Relaxed structures from a DFT study of OH on Se's site in free-standing monolayer 1T-HfSe2

They can include metastable forms and reference structures, such as a clean host or a free molecule. Learned potentials proposed many of the starting structures, and made any amorphous part.

A slab (HHf36OSe71, charge +2, net moment 1 μB), relaxed in r2SCAN+rVV10:
109
Lattice="22.5286 0 0 -11.2643 19.5103 0 0 0 19" pbc="T T F"
Se 1.911 1.065 7.807
Se 20.613 1.067 7.813
Se -0.003 4.377 7.816
Se 3.778 4.35 7.911
Se 18.745 4.352 7.924
Se 11.263 17.314 7.908
Se 5.665 1.094 7.961
Se 9.399 1.091 8.032
Se 13.134 1.092 8.04
Se 16.864 1.097 7.976
Se 7.519 4.343 8.019
Se 15.014 4.344 8.034
Se -1.906 7.608 7.974
Se 1.899 7.61 7.967
Se 5.642 7.589 8.018
Se 16.886 7.588 8.033
Se -3.766 10.841 8.037
Se -0.002 10.849 8.021
Se 3.763 10.844 8.031
Se 7.515 10.836 8.043
Se 15.015 10.833 8.05
Se -5.632 14.078 8.03
Se -1.878 14.09 8.041
Se 1.877 14.092 8.041
Se 5.632 14.082 8.031
Se 9.39 14.081 8.018
Se 13.14 14.079 8.017
Se -7.502 17.31 7.96
Se -3.744 17.337 8.015
Se 0.001 17.344 8.042
Se 3.745 17.34 8.023
Se 7.501 17.313 7.968
Se 11.268 4.342 8.051
Se 9.394 7.589 8.054
Se 13.14 7.588 8.061
Se 11.267 10.832 8.053
Hf 1.886 3.258 9.316
Hf 20.638 3.258 9.323
Hf 11.264 19.501 9.312
Hf 3.754 0.002 9.443
Hf 18.774 0.001 9.455
Hf 5.639 3.246 9.537
Hf 0.001 6.502 9.455
Hf 3.756 6.513 9.54
Hf -9.38 16.257 9.535
Hf 9.38 16.258 9.539
Hf 11.264 -0.002 9.601
Hf 16.889 3.247 9.556
Hf 9.389 3.251 9.598
Hf 13.139 3.251 9.608
Hf -3.753 6.512 9.555
Hf 7.509 6.503 9.596
Hf 11.265 6.505 9.623
Hf 15.021 6.504 9.612
Hf -5.633 9.758 9.605
Hf -1.874 9.757 9.573
Hf 1.873 9.757 9.567
Hf 5.634 9.759 9.593
Hf 9.388 9.756 9.615
Hf 13.14 9.756 9.621
Hf -7.508 13.006 9.596
Hf -3.754 13.008 9.599
Hf 0 13.008 9.599
Hf 3.753 13.007 9.597
Hf 7.509 13.007 9.593
Hf 11.264 13.01 9.594
Hf -5.63 16.261 9.562
Hf -1.877 16.258 9.597
Hf 1.876 16.258 9.6
Hf 5.628 16.26 9.569
Hf -3.755 19.505 9.563
Hf 3.754 19.506 9.576
O 0.002 2.165 10.223
Se 3.632 2.177 10.998
Se 18.902 2.178 11.011
Se -1.823 5.305 11.01
Se 1.827 5.305 11.003
Se -9.458 18.529 10.996
Se 9.463 18.527 11.001
Se 7.466 2.168 11.124
Se 15.059 2.168 11.138
Se 5.594 5.397 11.109
Se 16.934 5.398 11.127
Se -3.734 8.638 11.136
Se 0.002 8.612 11.089
Se 3.737 8.635 11.124
Se -1.877 11.907 11.149
Se 1.877 11.906 11.146
Se -7.532 15.212 11.122
Se -3.772 15.186 11.145
Se 3.77 15.183 11.147
Se 7.533 15.209 11.125
Se 11.266 15.219 11.108
Se -1.896 18.435 11.146
Se -5.686 18.457 11.08
Se 5.686 18.455 11.091
H 0.003 2.16 11.193
Se 11.26 2.169 11.162
Se 9.372 5.413 11.163
Se 13.15 5.414 11.172
Se 7.498 8.665 11.159
Se 11.262 8.674 11.179
Se 15.029 8.668 11.171
Se -5.635 11.926 11.16
Se 5.635 11.922 11.154
Se 9.387 11.938 11.159
Se 13.14 11.94 11.161
Se -0.002 15.175 11.158
Se 1.891 18.433 11.152

A slab (HHf36OSe71, charge +1), relaxed in r2SCAN+rVV10:
109
Lattice="22.5286 0 0 -11.2643 19.5103 0 0 0 19" pbc="T T F"
Se 1.913 1.062 7.808
Se 20.616 1.064 7.81
Se 0 4.376 7.809
Se 3.784 4.352 7.916
Se 18.746 4.352 7.917
Se 11.265 17.31 7.919
Se 5.661 1.098 7.968
Se 9.394 1.096 8.031
Se 13.134 1.096 8.031
Se 16.867 1.098 7.969
Se 7.516 4.347 8.033
Se 15.014 4.347 8.033
Se -1.905 7.605 7.968
Se 1.905 7.605 7.967
Se 5.645 7.586 8.033
Se 16.884 7.586 8.034
Se -3.769 10.839 8.031
Se 0 10.845 8.01
Se 3.769 10.839 8.031
Se -5.639 14.078 8.031
Se -1.88 14.089 8.028
Se 1.88 14.089 8.028
Se 5.64 14.079 8.031
Se 9.394 14.08 8.034
Se 13.135 14.08 8.034
Se -7.508 17.31 7.969
Se -3.75 17.339 8.011
Se 0 17.345 8.028
Se 3.75 17.339 8.011
Se 7.509 17.31 7.969
Se 11.265 4.346 8.058
Se 9.392 7.59 8.073
Se 13.137 7.59 8.073
Se 7.519 10.834 8.057
Se 11.265 10.834 8.073
Se 15.01 10.834 8.057
Hf 1.889 3.26 9.309
Hf 20.635 3.259 9.312
Hf 11.266 19.5 9.313
Hf 18.772 0 9.449
Hf 0.002 6.503 9.448
Hf 3.756 0.001 9.45
Hf 5.64 3.245 9.549
Hf 16.886 3.248 9.55
Hf 3.756 6.514 9.549
Hf -9.379 16.256 9.55
Hf 9.389 3.251 9.603
Hf 13.137 3.25 9.604
Hf -3.753 6.514 9.551
Hf 7.51 6.503 9.615
Hf 11.265 6.505 9.635
Hf 15.02 6.505 9.616
Hf -5.633 9.759 9.602
Hf -1.872 9.758 9.56
Hf 1.873 9.758 9.56
Hf 5.634 9.759 9.603
Hf 9.389 9.755 9.634
Hf 13.14 9.756 9.634
Hf -7.507 13.006 9.604
Hf -3.753 13.008 9.588
Hf 0 13.008 9.581
Hf 3.752 13.008 9.588
Hf 7.508 13.006 9.603
Hf 11.264 13.009 9.615
Hf -5.628 16.26 9.562
Hf -1.876 16.257 9.581
Hf 1.875 16.257 9.581
Hf 5.626 16.26 9.561
Hf 9.379 16.257 9.551
Hf -3.753 19.504 9.561
Hf 0 19.507 9.587
Hf 3.754 19.504 9.561
O 0.002 2.166 10.212
Se 3.624 2.178 11.001
Se 18.905 2.178 11.002
Se -1.821 5.301 11.001
Se 1.82 5.301 11.001
Se -9.461 18.535 11.003
Se 9.461 18.534 11.003
Se 7.468 2.163 11.128
Se 15.062 2.163 11.128
Se 5.59 5.395 11.12
Se 16.938 5.395 11.121
Se -3.729 8.637 11.128
Se 0.001 8.613 11.079
Se 3.73 8.637 11.127
Se -1.874 11.908 11.134
Se 1.874 11.908 11.134
Se -7.526 15.213 11.129
Se -3.766 15.185 11.134
Se 0 15.175 11.139
Se 3.766 15.185 11.134
Se 7.527 15.213 11.129
Se 11.265 15.223 11.122
Se -1.892 18.431 11.134
Se 1.892 18.431 11.134
Se -5.683 18.456 11.08
Se 5.683 18.456 11.08
H 0.006 2.166 11.182
Se 11.265 2.162 11.157
Se 9.374 5.408 11.173
Se 13.154 5.408 11.173
Se 7.494 8.666 11.173
Se 11.264 8.672 11.192
Se 15.036 8.666 11.173
Se -5.627 11.925 11.157
Se 5.627 11.925 11.156
Se 9.383 11.94 11.173
Se 13.145 11.939 11.173

A slab (HHf36OSe71, charge +1), relaxed in r2SCAN+rVV10:
109
Lattice="22.5286 0 0 -11.2643 19.5103 0 0 0 19" pbc="T T F"
Se -0.083 4.462 7.22
Se 20.558 1.041 7.25
Se 1.962 1.073 7.292
Se 5.634 1.095 7.417
Se 16.86 1.091 7.424
Se 3.718 4.281 7.418
Se 18.769 4.333 7.396
Se 7.591 4.389 7.404
Se -1.915 7.619 7.437
Se 1.874 7.606 7.424
Se -7.503 17.236 7.379
Se 7.49 17.316 7.419
Se 11.259 17.38 7.398
Se 9.402 1.096 7.461
Se 13.136 1.093 7.476
Se 15.013 4.35 7.472
Se 11.281 4.351 7.49
Se 5.638 7.588 7.457
Se 9.404 7.605 7.495
Se 13.143 7.596 7.51
Se 16.884 7.591 7.486
Se -3.771 10.838 7.495
Se -0.012 10.842 7.482
Se 3.754 10.842 7.474
Se 7.511 10.841 7.494
Se 11.268 10.84 7.503
Se 15.014 10.836 7.512
Se -5.636 14.064 7.489
Se -1.886 14.08 7.491
Se 1.874 14.086 7.485
Se 5.626 14.083 7.478
Se 9.388 14.091 7.472
Se 13.132 14.076 7.475
Se -3.756 17.322 7.46
Se -0.001 17.338 7.474
Se 3.745 17.336 7.47
Hf 1.583 3.27 8.769
Hf 5.758 3.334 8.849
Hf -7.509 19.352 8.827
Hf -0.017 0.168 8.856
Hf -1.821 3.172 8.862
Hf -0.039 6.549 8.95
Hf 3.735 6.476 8.946
Hf 7.498 19.506 8.921
Hf 9.438 3.251 9.04
Hf 13.164 3.251 9.044
Hf 16.913 3.251 8.98
Hf 7.526 6.55 9.036
Hf 18.771 6.476 8.999
Hf -1.893 9.764 9.041
Hf 1.88 9.757 9.019
Hf 5.618 9.759 9.031
Hf 0.001 13.005 9.042
Hf 3.752 13.01 9.044
Hf 7.505 13.022 9.038
Hf 11.251 13.013 9.045
Hf -5.614 16.214 9.034
Hf -1.87 16.256 9.029
Hf 1.88 16.256 9.037
Hf 5.63 16.259 9.024
Hf 9.391 16.3 8.969
Hf 13.087 16.252 8.981
Hf -3.749 19.507 8.978
Hf 0.004 19.501 9.025
Hf 3.753 19.508 9.018
Hf 11.277 6.513 9.069
Hf 15.025 6.503 9.056
Hf 16.892 9.747 9.068
Hf 9.39 9.774 9.057
Hf 13.142 9.758 9.075
Hf -3.754 12.994 9.057
Hf 15.01 13.003 9.066
O -0.046 2.193 9.473
Se 3.655 2.179 10.316
Se 1.806 5.296 10.449
Se -9.437 18.533 10.445
Se 7.458 2.186 10.522
Se 18.871 2.168 10.481
Se -1.839 5.309 10.476
Se 5.607 5.384 10.514
Se 5.666 18.449 10.545
Se -5.681 18.453 10.512
Se 9.451 18.536 10.468
Se 11.264 2.163 10.597
Se 15.055 2.169 10.574
Se 9.374 5.416 10.593
Se 13.151 5.411 10.612
Se 16.925 5.39 10.574
Se -3.745 8.63 10.589
Se 0 8.631 10.563
Se 3.737 8.614 10.555
Se 7.493 8.67 10.603
Se 11.256 8.677 10.624
Se 15.022 8.662 10.624
Se -5.637 11.923 10.618
Se -1.876 11.914 10.608
Se 1.876 11.906 10.593
Se 5.629 11.918 10.595
Se 9.38 11.941 10.609
Se 13.127 11.94 10.618
Se -7.544 15.213 10.569
Se -3.76 15.184 10.6
Se -0.005 15.178 10.594
Se 3.76 15.18 10.593
Se 7.534 15.213 10.567
Se 11.251 15.226 10.566
Se -1.9 18.44 10.571
Se 1.879 18.432 10.586
H 3.672 2.105 11.78

A slab (HHf36OSe71, net moment 1 μB), relaxed in r2SCAN+rVV10:
109
Lattice="22.5286 0 0 -11.2643 19.5103 0 0 0 19" pbc="T T F"
Se 1.915 1.065 7.812
Se 20.615 1.065 7.81
Se 0.001 4.379 7.813
Se 3.781 4.351 7.911
Se 18.75 4.35 7.91
Se 11.265 17.311 7.903
Se 5.661 1.098 7.968
Se 9.394 1.096 8.03
Se 13.134 1.095 8.028
Se 16.869 1.098 7.966
Se 7.515 4.347 8.031
Se 11.264 4.344 8.046
Se 15.014 4.347 8.029
Se -1.902 7.605 7.969
Se 1.903 7.605 7.969
Se 5.645 7.586 8.03
Se 16.885 7.586 8.028
Se -3.767 10.839 8.028
Se 0 10.844 8.005
Se 3.768 10.839 8.028
Se 7.518 10.833 8.042
Se 15.012 10.834 8.042
Se -5.637 14.079 8.027
Se -1.88 14.09 8.027
Se 1.88 14.089 8.026
Se 5.638 14.079 8.024
Se 9.395 14.08 8.024
Se 13.135 14.081 8.025
Se -7.505 17.312 7.966
Se -3.749 17.341 8.004
Se 0 17.347 8.027
Se 3.75 17.341 8.001
Se 7.507 17.312 7.963
Se 9.39 7.588 8.065
Se 13.139 7.588 8.064
Se 11.265 10.834 8.062
Hf 1.889 3.259 9.318
Hf 20.641 3.259 9.319
Hf 11.264 19.489 9.308
Hf 18.776 0.001 9.449
Hf 3.753 0.001 9.452
Hf 5.639 3.247 9.548
Hf 16.89 3.247 9.545
Hf -3.754 6.512 9.546
Hf 0 6.502 9.455
Hf 3.754 6.513 9.548
Hf -9.377 16.253 9.543
Hf 9.377 16.253 9.541
Hf 11.264 -0.001 9.585
Hf 9.39 3.252 9.601
Hf 13.139 3.252 9.599
Hf 7.508 6.503 9.611
Hf 11.264 6.506 9.626
Hf 15.02 6.503 9.61
Hf -5.633 9.758 9.597
Hf -1.874 9.757 9.561
Hf 1.874 9.757 9.562
Hf 5.633 9.758 9.598
Hf 9.389 9.754 9.624
Hf 13.14 9.754 9.623
Hf -7.507 13.003 9.595
Hf -3.753 13.008 9.584
Hf 0 13.008 9.58
Hf 3.754 13.008 9.582
Hf 7.508 13.003 9.593
Hf 11.264 13.008 9.605
Hf -5.628 16.261 9.559
Hf -1.876 16.259 9.581
Hf 1.877 16.259 9.579
Hf 5.628 16.261 9.556
Hf -3.755 19.507 9.562
Hf 3.755 19.507 9.56
O 0 2.174 10.217
Se 3.625 2.177 11.005
Se 18.903 2.176 11.003
Se -1.822 5.303 11.006
Se 1.822 5.304 11.006
Se -9.462 18.532 11
Se 9.461 18.532 10.999
Se 7.467 2.165 11.135
Se 15.062 2.165 11.132
Se 5.592 5.397 11.12
Se 16.936 5.396 11.117
Se -3.732 8.636 11.133
Se 0 8.614 11.082
Se 3.732 8.637 11.134
Se -1.876 11.909 11.132
Se 1.876 11.91 11.132
Se 5.628 11.927 11.15
Se -7.529 15.213 11.13
Se -3.767 15.184 11.132
Se 0.001 15.175 11.143
Se 3.767 15.184 11.13
Se 7.528 15.213 11.128
Se 11.263 15.22 11.113
Se -1.891 18.432 11.134
Se 1.892 18.432 11.132
Se -5.684 18.455 11.08
Se 5.684 18.455 11.078
H 0.001 2.169 11.186
Se 11.265 2.163 11.154
Se 9.375 5.41 11.168
Se 13.154 5.41 11.167
Se 7.495 8.667 11.167
Se 11.264 8.673 11.19
Se 15.033 8.667 11.166
Se -5.629 11.926 11.151
Se 9.384 11.94 11.163
Se 13.144 11.939 11.163

A slab (HHf36OSe71, net moment 1 μB), relaxed in r2SCAN+rVV10:
109
Lattice="22.5286 0 0 -11.2643 19.5103 0 0 0 19" pbc="T T F"
Se -0.08 4.462 7.219
Se 20.558 1.044 7.257
Se 1.959 1.073 7.3
Se 5.639 1.093 7.427
Se 16.857 1.09 7.434
Se 3.718 4.285 7.427
Se 18.769 4.333 7.401
Se 7.589 4.389 7.399
Se -1.917 7.622 7.439
Se 1.876 7.61 7.429
Se -7.502 17.242 7.374
Se 7.489 17.317 7.426
Se 11.258 17.38 7.405
Se 9.402 1.095 7.47
Se 13.135 1.093 7.486
Se 15.012 4.35 7.472
Se 11.281 4.352 7.497
Se 5.636 7.591 7.465
Se 9.404 7.605 7.501
Se 13.141 7.597 7.513
Se 16.884 7.592 7.487
Se -3.771 10.841 7.492
Se -0.01 10.846 7.491
Se 3.754 10.844 7.482
Se 7.51 10.843 7.504
Se 11.266 10.841 7.502
Se 15.013 10.837 7.515
Se -5.637 14.066 7.493
Se -1.884 14.083 7.501
Se 1.874 14.089 7.501
Se 5.625 14.085 7.491
Se 9.385 14.092 7.479
Se 13.133 14.077 7.478
Se -3.753 17.324 7.47
Se -0.001 17.34 7.484
Se 3.744 17.338 7.485
Hf 1.583 3.272 8.781
Hf -7.508 19.35 8.842
Hf -0.015 0.171 8.86
Hf -1.819 3.177 8.867
Hf 5.76 3.336 8.862
Hf 7.501 19.508 8.931
Hf 7.513 0 8.988
Hf 15.017 0 9.03
Hf 9.433 3.253 9.046
Hf 16.912 3.253 8.986
Hf 3.735 6.475 8.954
Hf 7.525 6.546 9.043
Hf 18.771 6.479 9
Hf -0.036 6.55 8.951
Hf -1.892 9.764 9.044
Hf 1.878 9.756 9.029
Hf 5.619 9.758 9.042
Hf 11.253 13.014 9.049
Hf -5.616 16.218 9.037
Hf -1.874 16.259 9.043
Hf 5.63 16.261 9.038
Hf 9.395 16.301 8.978
Hf 13.091 16.256 8.986
Hf 0.002 19.504 9.04
Hf 13.16 3.252 9.051
Hf 11.275 6.514 9.073
Hf 15.024 6.504 9.058
Hf 16.892 9.749 9.069
Hf 9.389 9.773 9.064
Hf 13.142 9.759 9.078
Hf -3.754 12.997 9.062
Hf 0 13.006 9.054
Hf 3.752 13.009 9.058
Hf 7.506 13.023 9.051
Hf 15.01 13.006 9.068
Hf 1.876 16.258 9.054
O -0.046 2.192 9.484
Se 3.653 2.181 10.317
Se 7.461 2.187 10.532
Se 18.874 2.171 10.492
Se -1.84 5.313 10.48
Se 1.804 5.301 10.457
Se 5.607 5.386 10.525
Se -9.441 18.53 10.455
Se -5.681 18.45 10.523
Se 9.454 18.536 10.477
Se 11.263 2.167 10.614
Se 15.056 2.171 10.581
Se 9.376 5.418 10.6
Se 13.151 5.413 10.618
Se 16.925 5.393 10.577
Se -3.745 8.631 10.59
Se -0.003 8.63 10.576
Se 3.737 8.612 10.565
Se 7.495 8.668 10.617
Se 11.257 8.677 10.629
Se 15.022 8.663 10.632
Se -5.638 11.924 10.621
Se -1.878 11.913 10.614
Se 1.875 11.905 10.606
Se 5.631 11.918 10.606
Se 9.382 11.943 10.615
Se 13.128 11.941 10.621
Se -7.544 15.21 10.574
Se -3.765 15.184 10.616
Se -0.006 15.177 10.608
Se 3.761 15.181 10.612
Se 7.537 15.213 10.577
Se 11.255 15.226 10.579
Se -1.903 18.441 10.585
Se 1.88 18.435 10.6
Se 5.667 18.451 10.558
H 3.659 2.106 11.781

A slab (HHf36OSe71, net moment 1 μB), relaxed in r2SCAN+rVV10:
109
Lattice="22.5286 0 0 -11.2643 19.5103 0 0 0 19" pbc="T T F"
H 20.615 2.291 7.65
Se 20.608 0.797 7.825
Se 1.953 1.033 7.99
Se -0.03 4.42 8.008
Se 5.667 1.09 8.144
Se 3.721 4.318 8.118
Se 1.9 7.61 8.144
Se 9.399 1.092 8.2
Se 13.143 1.097 8.202
Se 16.887 1.095 8.16
Se 7.51 4.341 8.193
Se 11.275 4.341 8.227
Se 15.038 4.339 8.216
Se 18.846 4.305 8.184
Se -1.895 7.607 8.164
Se 5.638 7.584 8.192
Se 9.397 7.592 8.228
Se 13.154 7.588 8.239
Se 16.902 7.578 8.212
Se -3.76 10.838 8.22
Se 0.005 10.843 8.203
Se 3.769 10.84 8.205
Se 7.52 10.841 8.228
Se 11.272 10.841 8.24
Se 15.024 10.833 8.237
Se -5.63 14.079 8.214
Se -1.875 14.086 8.212
Se 1.885 14.086 8.206
Se 5.645 14.08 8.204
Se 9.399 14.099 8.21
Se 13.141 14.088 8.206
Se -7.495 17.315 8.16
Se -3.745 17.338 8.199
Se 0.003 17.344 8.208
Se 3.755 17.338 8.199
Se 7.502 17.324 8.169
Se 11.273 17.384 8.153
Hf 3.777 0.009 9.649
Hf 1.751 3.181 9.57
Hf 7.515 0.003 9.746
Hf 14.999 0.004 9.742
Hf 0.07 0.143 9.658
Hf -1.74 3.298 9.745
Hf 5.598 3.255 9.701
Hf 16.932 3.251 9.737
Hf -3.751 6.509 9.725
Hf 0.027 6.529 9.653
Hf 3.739 6.473 9.704
Hf 5.627 16.238 9.748
Hf -9.391 16.279 9.71
Hf 9.412 16.292 9.726
Hf 7.429 19.476 9.716
Hf 11.262 0 9.765
Hf 9.382 3.254 9.768
Hf 13.153 3.255 9.781
Hf 7.5 6.5 9.762
Hf 11.266 6.505 9.789
Hf 15.034 6.493 9.793
Hf -5.625 9.761 9.791
Hf -1.866 9.754 9.759
Hf 1.886 9.76 9.753
Hf 5.629 9.75 9.771
Hf 9.387 9.758 9.789
Hf 13.147 9.754 9.801
Hf -7.506 13.015 9.783
Hf -3.745 13.006 9.776
Hf 0.007 13.005 9.769
Hf 3.756 13.002 9.77
Hf 7.515 13.015 9.781
Hf 11.266 13.018 9.783
Hf -5.625 16.258 9.752
Hf -1.871 16.256 9.765
Hf 1.88 16.254 9.76
O -0.038 2.158 10.194
Se 3.632 2.181 11.193
Se 18.907 2.158 11.212
Se 1.825 5.306 11.202
Se -9.42 18.527 11.225
Se 9.453 18.559 11.196
Se 7.465 2.177 11.289
Se 11.264 2.169 11.323
Se 15.061 2.168 11.306
Se -1.804 5.35 11.278
Se 5.593 5.396 11.283
Se 9.374 5.415 11.33
Se 13.155 5.413 11.344
Se 16.945 5.399 11.319
Se -3.728 8.634 11.317
Se 0.008 8.63 11.284
Se 3.741 8.627 11.294
Se 7.5 8.661 11.33
Se 11.265 8.671 11.35
Se 15.035 8.665 11.346
Se -5.626 11.924 11.342
Se -1.871 11.914 11.33
Se 1.88 11.912 11.326
Se 5.635 11.922 11.332
Se 9.391 11.937 11.342
Se 13.145 11.941 11.345
Se -7.529 15.214 11.305
Se -3.758 15.185 11.321
Se 0.003 15.178 11.322
Se 3.762 15.183 11.321
Se 7.536 15.215 11.304
Se 11.271 15.228 11.301
Se -1.883 18.434 11.317
Se 1.889 18.434 11.319
Se 5.643 18.438 11.299
Se -5.662 18.454 11.276

A slab (HHf36OSe71, net moment 1 μB), relaxed in r2SCAN+rVV10:
109
Lattice="22.5286 0 0 -11.2643 19.5103 0 0 0 19" pbc="T T F"
Se 20.56 1.03 7.576
Se 16.858 1.082 7.729
Se 18.797 4.328 7.718
Se 7.489 17.309 7.731
Se 11.269 17.366 7.722
Se 1.957 1.11 7.761
Se 5.651 1.092 7.797
Se 9.381 1.082 7.808
Se 13.126 1.083 7.785
Se 7.497 4.332 7.814
Se 11.26 4.336 7.797
Se 15.015 4.341 7.767
Se 0.064 4.391 7.759
Se -1.863 7.601 7.793
Se 1.895 7.601 7.795
Se 5.623 7.579 7.814
Se 9.383 7.586 7.803
Se 13.146 7.591 7.795
Se 16.913 7.585 7.789
Se -3.751 10.844 7.812
Se 0.006 10.84 7.814
Se 3.751 10.836 7.808
Se 7.507 10.836 7.798
Se 11.269 10.842 7.797
Se 15.026 10.844 7.807
Se -5.627 14.093 7.814
Se -1.878 14.091 7.817
Se 1.871 14.085 7.809
Se 5.624 14.078 7.786
Se 9.39 14.085 7.77
Se 13.147 14.107 7.792
Se -7.492 17.348 7.796
Se -3.752 17.347 7.816
Se -0.009 17.34 7.809
Se 3.739 17.333 7.782
Se 3.658 4.28 7.907
Hf -0.031 0.148 9.214
Hf -1.765 3.153 9.212
Hf 7.504 19.508 9.239
Hf 3.732 0.041 9.348
Hf 15.015 0.002 9.329
Hf 16.93 3.249 9.277
Hf 13.143 3.25 9.341
Hf -3.718 6.46 9.315
Hf 0.025 6.465 9.345
Hf 15.035 6.496 9.335
Hf 7.509 13.01 9.343
Hf 11.265 13.025 9.338
Hf -9.407 16.312 9.319
Hf 5.631 16.255 9.331
Hf 9.401 16.291 9.281
Hf 7.494 0.01 9.382
Hf 11.256 0.003 9.362
Hf 5.569 3.249 9.367
Hf 9.362 3.25 9.362
Hf 3.723 6.451 9.367
Hf 7.493 6.493 9.368
Hf 11.263 6.501 9.35
Hf -5.619 9.747 9.358
Hf -1.867 9.733 9.367
Hf 1.878 9.737 9.38
Hf 5.619 9.736 9.362
Hf 9.383 9.756 9.351
Hf 13.146 9.758 9.355
Hf -7.511 13.024 9.36
Hf -3.758 13.005 9.375
Hf -0.005 12.998 9.376
Hf 3.753 12.999 9.363
Hf -5.646 16.279 9.369
Hf -1.888 16.259 9.376
Hf 1.872 16.256 9.358
Hf 1.694 3.147 9.624
O -0.145 2.086 9.891
Se 18.842 2.156 10.801
Se -1.855 5.296 10.85
Se 9.41 18.492 10.803
Se 7.513 2.171 10.928
Se 11.275 2.173 10.908
Se 15.052 2.174 10.869
Se 5.634 5.421 10.932
Se 9.393 5.421 10.916
Se 13.155 5.416 10.899
Se 16.919 5.388 10.871
Se -3.751 8.627 10.902
Se -0.008 8.668 10.92
Se 3.759 8.673 10.927
Se 7.514 8.676 10.916
Se 11.266 8.672 10.909
Se 15.023 8.658 10.906
Se -5.642 11.917 10.921
Se -1.882 11.918 10.927
Se 1.881 11.926 10.927
Se 5.641 11.929 10.91
Se 9.39 11.936 10.901
Se 13.133 11.932 10.908
Se -7.545 15.2 10.904
Se -3.761 15.173 10.928
Se 0.003 15.177 10.925
Se 3.764 15.181 10.906
Se 7.53 15.2 10.872
Se 11.248 15.21 10.875
Se -5.639 18.421 10.922
Se -1.873 18.429 10.926
Se 1.887 18.432 10.905
Se 5.655 18.441 10.855
Se -9.483 18.509 10.853
Se 3.822 2.099 10.976
Se 1.851 5.514 10.974
H 1.484 3.026 11.424

A slab (HHf36OSe71, charge +1), relaxed in HSE06:
109
Lattice="22.623 0 0 -11.3115 19.5921 0 0 0 19" pbc="T T F"
Se 1.922 1.067 7.813
Se 20.702 1.067 7.813
Se 0.001 4.395 7.814
Se 3.797 4.369 7.918
Se 18.827 4.369 7.918
Se 11.312 17.387 7.918
Se 5.684 1.103 7.969
Se 9.433 1.1 8.028
Se 13.191 1.1 8.028
Se 16.94 1.103 7.969
Se 7.545 4.364 8.029
Se 15.079 4.364 8.03
Se -1.911 7.635 7.97
Se 1.913 7.635 7.97
Se 5.667 7.617 8.03
Se 16.957 7.617 8.03
Se -3.783 10.884 8.028
Se 0.001 10.889 8.01
Se 3.784 10.884 8.029
Se -5.662 14.138 8.028
Se -1.887 14.148 8.026
Se 1.888 14.148 8.026
Se 5.663 14.138 8.028
Se 9.434 14.141 8.029
Se 13.19 14.141 8.029
Se -7.54 17.384 7.969
Se -3.765 17.412 8.009
Se 0.001 17.418 8.026
Se 3.767 17.412 8.009
Se 7.541 17.384 7.969
Se 11.312 4.364 8.052
Se 9.43 7.621 8.066
Se 13.194 7.621 8.066
Se 7.55 10.879 8.052
Se 11.312 10.88 8.065
Se 15.074 10.879 8.052
Hf 1.9 3.273 9.317
Hf 20.722 3.273 9.316
Hf 11.312 19.58 9.319
Hf 3.773 -0.001 9.454
Hf 18.852 0 9.455
Hf 5.666 3.259 9.55
Hf 16.957 3.26 9.55
Hf 0.001 6.531 9.455
Hf -9.418 16.322 9.548
Hf 9.418 16.323 9.549
Hf 9.43 3.265 9.599
Hf 13.193 3.264 9.599
Hf -3.77 6.542 9.551
Hf 3.772 6.542 9.55
Hf 7.542 6.53 9.611
Hf 11.312 6.533 9.628
Hf 15.083 6.531 9.612
Hf -5.657 9.8 9.599
Hf -1.88 9.8 9.561
Hf 1.882 9.8 9.561
Hf 5.658 9.8 9.6
Hf 9.429 9.795 9.628
Hf 13.195 9.796 9.627
Hf -7.539 13.059 9.599
Hf -3.768 13.062 9.585
Hf 0.001 13.063 9.581
Hf 3.769 13.062 9.586
Hf 7.54 13.06 9.6
Hf 11.312 13.062 9.61
Hf -5.65 16.328 9.561
Hf -1.883 16.325 9.58
Hf 1.884 16.325 9.581
Hf 5.651 16.328 9.561
Hf -3.768 19.586 9.561
Hf 0.001 19.589 9.585
Hf 3.77 19.586 9.561
O 0.002 2.175 10.215
Se 3.643 2.188 11.006
Se 18.982 2.188 11.006
Se -1.83 5.325 11.006
Se 1.831 5.325 11.007
Se -9.499 18.609 11.006
Se 9.5 18.61 11.007
Se 7.501 2.173 11.128
Se 15.123 2.173 11.128
Se 5.616 5.418 11.121
Se 17.008 5.419 11.121
Se -3.746 8.674 11.128
Se 0.001 8.65 11.083
Se 3.747 8.674 11.129
Se -1.882 11.958 11.134
Se 1.883 11.958 11.135
Se -3.781 15.248 11.134
Se 0 15.238 11.139
Se 3.782 15.248 11.134
Se -7.558 15.276 11.127
Se 7.559 15.276 11.128
Se 11.312 15.285 11.12
Se -5.704 18.532 11.083
Se -1.898 18.508 11.134
Se 1.899 18.508 11.134
Se 5.705 18.532 11.083
H 0.001 2.178 11.181
Se 11.312 2.172 11.154
Se 9.415 5.431 11.169
Se 13.209 5.431 11.169
Se 7.527 8.703 11.169
Se 11.312 8.708 11.187
Se 15.097 8.703 11.169
Se -5.652 11.975 11.154
Se 5.653 11.975 11.155
Se 9.424 11.988 11.169
Se 13.2 11.988 11.169
